Relaxed crystal structures

NaCN (Pmmn), relaxed in HSE06:
{"group": "Pmmn", "origin": 1, "cell": {"a": 3.641, "b": 5.498, "c": 4.856}, "sites": [["Na", "2a", 0, 0, 0.2151], ["C", "2b", 0, 0.5, 0.3748], ["N", "2b", 0, 0.5, 0.1351]]}

CuCN (R3m), relaxed in HSE06:
{"group": "R3m", "cell": {"a": 7.06, "c": 4.818}, "sites": [["Cu", "3a", 0, 0, 0], ["C", "3a", 0, 0, 0.3807], ["N", "3a", 0, 0, 0.6206]]}

NaAl(CN2)2 (R-3m), relaxed in HSE06:
{"group": "R-3m", "cell": {"a": 3.147, "c": 29.996}, "sites": [["Al", "3a", 0, 0, 0], ["Na", "3b", 0, 0, 0.5], ["N", "6c", 0, 0, 0.3003], ["C", "6c", 0, 0, 0.2571], ["N", "6c", 0, 0, 0.2183]]}

MgCN2 (P63/mmc), relaxed in HSE06:
{"group": "P6_3/mmc", "cell": {"a": 3.273, "c": 9.398}, "sites": [["Mg", "2a", 0, 0, 0], ["C", "2c", "1/3", "2/3", 0.25], ["N", "4f", "1/3", "2/3", 0.1203]]}

ZnCN2 (R-3m), relaxed in HSE06:
{"group": "R-3m", "cell": {"a": 3.264, "c": 13.99}, "sites": [["Zn", "3a", 0, 0, 0], ["C", "3b", 0, 0, 0.5], ["N", "6c", 0, 0, 0.4127]]}

MgZn(CN2)2 (R-3m), relaxed in HSE06:
{"group": "R-3m", "cell": {"a": 3.271, "c": 28.073}, "sites": [["Zn", "3a", 0, 0, 0], ["Mg", "3b", 0, 0, 0.5], ["N", "6c", 0, 0, 0.2937], ["C", "6c", 0, 0, 0.2503], ["N", "6c", 0, 0, 0.2068]]}

Hf(CN2)2 (I4/mmm), relaxed in HSE06:
{"group": "I4/mmm", "cell": {"a": 3.94, "c": 9.876}, "sites": [["Hf", "2a", 0, 0, 0], ["C", "4d", 0, 0.5, 0.25], ["N", "8g", 0, 0.5, 0.1268]]}
